Relaxed structures: C2/c YNbO4(22-1) on R-3m Sb2Te3(0001)

2 cells of YNbO4(22-1) on 6 of Sb2Te3(0001), with [102] along [10-10]; the film is strained by −0.5% and −3.0% in the plane and +2.5% along its normal. The learned potential PET-MAD placed the film on the substrate, for up to three pairs of terminations. DFT then relaxed up to 6 Å on each side of the interface, with the rest of the substrate held and the rest of the film rigid, and the same atoms of each slab alone.

The interface (28 Nb, 112 O, 36 Sb, 54 Te and 28 Y atoms), relaxed in r2SCAN+rVV10:
258
Lattice="0 7.4168 0 -12.8462 0 0 0 0 64.8" pbc="T T F"
Te -12.841 0 6.626
Te -8.559 0 6.626
Te -4.277 0 6.626
Te -10.7 3.709 6.626
Te -6.418 3.709 6.626
Te -2.136 3.709 6.626
Sb -10.701 1.239 8.317
Sb -6.419 1.239 8.317
Sb -2.137 1.239 8.317
Sb -12.842 4.948 8.317
Sb -8.56 4.948 8.317
Sb -4.278 4.948 8.317
Te -12.844 2.474 10.289
Te -8.562 2.474 10.289
Te -4.28 2.474 10.289
Te -10.703 6.183 10.289
Te -6.421 6.183 10.289
Te -2.139 6.183 10.289
Sb -8.564 0 12.257
Sb -4.282 0 12.257
Sb 0 0 12.257
Sb -10.705 3.708 12.257
Sb -6.423 3.708 12.257
Sb -2.141 3.708 12.257
Te -10.705 1.236 13.958
Te -6.423 1.236 13.958
Te -2.141 1.236 13.958
Te -8.564 4.944 13.958
Te -4.282 4.944 13.958
Te 0 4.944 13.958
Te -8.564 2.472 16.986
Te -4.282 2.472 16.986
Te 0 2.472 16.986
Te -10.705 6.181 16.986
Te -6.423 6.181 16.986
Te -2.141 6.181 16.986
Sb -8.564 0 18.688
Sb -4.282 0 18.688
Sb 0 0 18.688
Sb -10.705 3.708 18.688
Sb -6.423 3.708 18.688
Sb -2.141 3.708 18.688
Te -10.705 1.236 20.662
Te -6.423 1.236 20.662
Te -2.141 1.236 20.662
Te -8.564 4.944 20.662
Te -4.282 4.944 20.662
Te 0 4.944 20.662
Sb -8.564 2.472 22.635
Sb -4.282 2.472 22.635
Sb 0 2.472 22.635
Sb -10.705 6.181 22.635
Sb -6.423 6.181 22.635
Sb -2.141 6.181 22.635
Te -8.564 0 24.337
Te -4.282 0 24.337
Te 0 0 24.337
Te -10.705 3.708 24.337
Te -6.423 3.708 24.337
Te -2.141 3.708 24.337
Te -10.705 1.236 27.365
Te -6.423 1.236 27.365
Te -2.141 1.236 27.365
Te -8.564 4.944 27.365
Te -4.282 4.944 27.365
Te 0 4.944 27.365
Sb -8.564 2.472 29.067
Sb -4.282 2.472 29.067
Sb 0 2.472 29.067
Sb -10.705 6.181 29.067
Sb -6.423 6.181 29.067
Sb -2.141 6.181 29.067
Te -4.268 0.044 31.025
Te -10.727 3.646 31.021
Te -6.393 3.698 30.973
Te -2.155 3.699 31.029
Te -8.589 0.018 31.111
Te -0.017 0.013 31.136
Sb -6.436 1.233 33.025
Sb -2.152 1.229 33.049
Sb -8.555 4.89 32.968
Sb -4.305 4.923 33.022
Sb -0.034 4.873 33.033
Sb -10.697 1.152 33.122
Te -6.496 6.182 34.619
Te -8.522 2.446 34.748
Te -10.643 5.994 34.654
Te -2.143 6.153 34.657
Te -0.041 2.475 34.818
Te -4.34 2.618 34.788
O -4.44 0.278 36.408
O -10.983 0.698 36.516
O -8.322 0.16 37.549
O -12.302 5.699 37.524
O -1.861 0.129 37.586
O -5.854 5.686 37.635
O -8.444 4.338 37.711
O -2.023 4.285 37.702
Nb -4.23 0.315 38.141
Nb -10.659 0.443 38.211
Nb -1.153 5.917 38.194
Nb -7.583 5.97 38.2
Y -7.647 2.196 38.302
Y -1.228 2.175 38.272
Y -4.258 4.189 38.271
Y -10.694 4.255 38.277
O -3.474 2.07 38.491
O -9.857 2.148 38.66
O -5.937 0.794 38.874
O -12.353 0.828 38.961
O -3.525 6.104 38.975
O -9.997 6.158 38.964
O -12.661 3.731 39.358
O -6.234 3.698 39.38
O -1.037 6.133 40.061
O -7.502 6.167 40.06
O -7.905 1.899 40.503
O -1.509 1.89 40.471
O -10.242 3.922 40.516
O -3.795 3.866 40.487
O -3.986 0.536 40.876
O -10.399 0.565 40.901
Y -6.26 0.344 41.184
Y -12.692 0.355 41.203
Nb -9.615 2.243 41.19
Nb -3.197 2.205 41.202
Nb -6.174 4.037 41.233
Nb -12.595 4.066 41.219
Y -9.445 5.937 41.28
Y -3.009 5.909 41.267
O -5.329 5.675 41.638
O -11.759 5.701 41.668
O -11.942 2.422 41.903
O -5.504 2.399 41.918
O -7.868 4.285 41.949
O -1.44 4.283 41.955
O -8.139 0.013 42.494
O -1.734 0.023 42.489
O -9.487 2.465 43.02
O -3.064 2.465 43.02
O -9.807 5.543 43.542
O -3.384 5.543 43.542
O -12.138 0.105 43.572
O -5.715 0.105 43.572
O -12.292 4.165 43.841
O -5.868 4.165 43.841
Y -8.182 3.971 44.238
Y -1.759 3.971 44.238
Nb -11.506 5.847 44.216
Nb -5.083 5.847 44.216
Nb -8.022 0.244 44.333
Nb -1.599 0.244 44.333
Y -11.349 2.12 44.306
Y -4.926 2.12 44.306
O -7.239 1.928 44.695
O -0.816 1.928 44.695
O -9.724 0.546 44.999
O -3.301 0.546 44.999
O -7.39 5.982 44.972
O -0.967 5.982 44.972
O -10.044 3.623 45.527
O -3.62 3.623 45.527
O -11.37 6.074 46.053
O -4.947 6.074 46.053
O -11.69 1.734 46.575
O -5.266 1.734 46.575
O -7.597 3.713 46.605
O -1.174 3.713 46.605
O -7.751 0.357 46.874
O -1.328 0.357 46.874
Nb -6.965 2.038 47.248
Nb -0.542 2.038 47.248
Y -10.065 0.163 47.271
Y -3.642 0.163 47.271
Y -6.809 5.729 47.339
Y -0.386 5.729 47.339
Nb -9.905 3.853 47.365
Nb -3.482 3.853 47.365
O -9.122 5.537 47.728
O -2.699 5.537 47.728
O -9.273 2.174 48.005
O -2.85 2.174 48.005
O -11.606 4.155 48.032
O -5.183 4.155 48.032
O -11.926 7.232 48.56
O -5.503 7.232 48.56
O -6.829 2.265 49.086
O -0.406 2.265 49.086
O -7.149 5.343 49.608
O -0.726 5.343 49.608
O -9.48 7.322 49.637
O -3.057 7.322 49.637
O -9.634 3.966 49.906
O -3.211 3.966 49.906
Y -11.948 3.771 50.303
Y -5.525 3.771 50.303
Nb -8.848 5.647 50.281
Nb -2.425 5.647 50.281
Nb -11.788 0.044 50.398
Nb -5.365 0.044 50.398
Y -8.692 1.921 50.371
Y -2.268 1.921 50.371
O -11.004 1.729 50.761
O -4.581 1.729 50.761
O -11.156 5.783 51.037
O -4.733 5.783 51.037
O -7.066 0.347 51.065
O -0.643 0.347 51.065
O -7.386 3.424 51.592
O -0.963 3.424 51.592
O -8.712 5.874 52.118
O -2.289 5.874 52.118
O -9.017 1.58 52.656
O -2.594 1.58 52.656
O -11.362 3.481 52.702
O -4.939 3.481 52.702
O -11.53 0.195 52.96
O -5.107 0.195 52.96
Y -7.431 7.37 53.343
Y -1.008 7.37 53.343
Nb -10.702 1.839 53.374
Nb -4.279 1.839 53.374
Nb -7.23 3.672 53.412
Nb -0.807 3.672 53.412
Y -10.6 5.549 53.418
Y -4.177 5.549 53.418
O -6.454 5.345 53.678
O -0.031 5.345 53.678
O -6.638 1.978 54.093
O -0.214 1.978 54.093
O -8.938 4.011 54.099
O -2.515 4.011 54.099
O -9.369 7.138 54.598
O -2.946 7.138 54.598
O -10.623 2.185 55.232
O -4.199 2.185 55.232
O -10.927 5.075 55.687
O -4.504 5.075 55.687
O -6.892 7.144 55.685
O -0.469 7.144 55.685
O -6.983 3.771 55.995
O -0.559 3.771 55.995
Y -12.593 1.641 56.29
Y -6.17 1.641 56.29
Y -9.199 3.718 56.268
Y -2.776 3.718 56.268
Nb -12.604 5.468 56.508
Nb -6.181 5.468 56.508
Nb -9.264 7.358 56.463
Nb -2.841 7.358 56.463
O -8.406 1.598 56.954
O -1.983 1.598 56.954
O -10.974 0.227 57.094
O -4.551 0.227 57.094
O -8.573 5.734 57.121
O -2.15 5.734 57.121
O -12.284 5.243 58.188
O -5.861 5.243 58.188

The strained slab of C2/c YNbO4(22-1) alone (28 Nb, 112 O and 28 Y atoms), relaxed in r2SCAN+rVV10:
168
Lattice="0 7.4168 0 -12.8462 0 0 0 0 35.84" pbc="T T F"
O -11.006 0.606 7.049
O -4.583 0.606 7.049
O -8.319 0.15 8.137
O -1.896 0.15 8.137
O -12.325 5.677 8.145
O -5.902 5.676 8.145
O -8.47 4.303 8.284
O -2.047 4.303 8.284
Nb -10.694 0.407 8.731
Nb -4.271 0.407 8.731
Nb -7.608 5.948 8.778
Nb -1.185 5.948 8.778
Y -7.684 2.174 8.95
Y -1.261 2.174 8.95
Y -10.708 4.245 8.924
Y -4.285 4.245 8.924
O -9.903 2.12 9.225
O -3.48 2.12 9.225
O -12.382 0.815 9.539
O -5.958 0.815 9.539
O -9.994 6.15 9.56
O -3.571 6.15 9.56
O -12.686 3.716 9.99
O -6.263 3.716 9.99
O -7.502 6.155 10.647
O -1.079 6.155 10.647
O -7.943 1.896 11.123
O -1.52 1.896 11.123
O -10.253 3.91 11.129
O -3.83 3.91 11.129
O -10.427 0.549 11.537
O -4.004 0.549 11.537
Y -12.704 0.344 11.805
Y -6.281 0.344 11.805
Nb -9.653 2.226 11.816
Nb -3.23 2.226 11.816
Nb -12.616 4.057 11.848
Nb -6.193 4.057 11.848
Y -9.453 5.936 11.88
Y -3.03 5.936 11.88
O -11.777 5.693 12.27
O -5.354 5.693 12.27
O -11.95 2.414 12.526
O -5.527 2.414 12.526
O -7.883 4.298 12.571
O -1.46 4.298 12.571
O -8.159 0.013 13.111
O -1.736 0.013 13.111
O -9.503 2.468 13.638
O -3.08 2.468 13.638
O -12.154 0.108 14.19
O -5.731 0.108 14.19
O -9.823 5.545 14.16
O -3.4 5.545 14.16
O -12.308 4.168 14.459
O -5.885 4.168 14.459
Nb -11.522 5.849 14.833
Nb -5.099 5.849 14.833
Y -11.366 2.123 14.924
Y -4.942 2.123 14.924
Y -8.199 3.974 14.856
Y -1.776 3.974 14.856
Nb -8.039 0.247 14.95
Nb -1.616 0.247 14.95
O -7.255 1.931 15.313
O -0.832 1.931 15.313
O -9.74 0.549 15.617
O -3.317 0.549 15.617
O -7.407 5.985 15.59
O -0.984 5.985 15.59
O -10.06 3.626 16.145
O -3.637 3.626 16.145
O -11.386 6.076 16.671
O -4.963 6.076 16.671
O -11.706 1.737 17.192
O -5.283 1.737 17.192
O -7.614 3.716 17.222
O -1.191 3.716 17.222
O -7.768 0.36 17.491
O -1.345 0.36 17.491
Y -10.082 0.165 17.888
Y -3.659 0.165 17.888
Nb -6.982 2.041 17.866
Nb -0.559 2.041 17.866
Nb -9.922 3.855 17.983
Nb -3.499 3.855 17.983
Y -6.825 5.731 17.956
Y -0.402 5.731 17.956
O -9.138 5.54 18.346
O -2.715 5.54 18.346
O -9.29 2.177 18.622
O -2.867 2.177 18.622
O -11.623 4.158 18.65
O -5.2 4.158 18.65
O -11.943 7.235 19.177
O -5.52 7.235 19.177
O -6.846 2.268 19.703
O -0.423 2.268 19.703
O -7.166 5.346 20.225
O -0.743 5.346 20.225
O -9.497 7.325 20.255
O -3.074 7.325 20.255
O -9.651 3.969 20.524
O -3.227 3.969 20.524
Y -11.964 3.774 20.921
Y -5.541 3.774 20.921
Nb -8.865 5.65 20.899
Nb -2.442 5.65 20.899
Nb -11.804 0.047 21.016
Nb -5.381 0.047 21.016
Y -8.708 1.923 20.989
Y -2.285 1.923 20.989
O -11.021 1.731 21.378
O -4.598 1.731 21.378
O -7.083 0.349 21.683
O -0.66 0.349 21.683
O -11.172 5.785 21.655
O -4.749 5.785 21.655
O -7.403 3.426 22.21
O -0.979 3.426 22.21
O -8.729 5.877 22.736
O -2.306 5.877 22.736
O -9.034 1.583 23.273
O -2.611 1.583 23.273
O -11.378 3.483 23.319
O -4.955 3.483 23.319
O -11.547 0.198 23.578
O -5.123 0.198 23.578
Nb -10.718 1.842 23.992
Nb -4.295 1.842 23.992
Nb -7.247 3.675 24.03
Nb -0.824 3.675 24.03
Y -10.616 5.552 24.036
Y -4.193 5.552 24.036
Y -7.447 7.373 23.96
Y -1.024 7.373 23.96
O -6.471 5.348 24.295
O -0.048 5.348 24.295
O -6.654 1.981 24.71
O -0.231 1.981 24.71
O -8.955 4.014 24.717
O -2.532 4.014 24.717
O -9.386 7.141 25.216
O -2.963 7.141 25.216
O -10.639 2.187 25.85
O -4.216 2.187 25.85
O -10.944 5.078 26.304
O -4.521 5.078 26.304
O -6.909 7.146 26.303
O -0.486 7.146 26.303
O -6.999 3.774 26.613
O -0.576 3.774 26.613
Y -12.61 1.644 26.908
Y -6.187 1.644 26.908
Y -9.215 3.72 26.885
Y -2.792 3.72 26.885
Nb -12.621 5.471 27.125
Nb -6.198 5.471 27.125
Nb -9.28 7.361 27.081
Nb -2.857 7.361 27.081
O -8.423 1.601 27.572
O -2 1.601 27.572
O -10.99 0.23 27.712
O -4.567 0.23 27.712
O -8.589 5.737 27.739
O -2.166 5.737 27.739
O -12.301 5.245 28.806
O -5.878 5.245 28.806
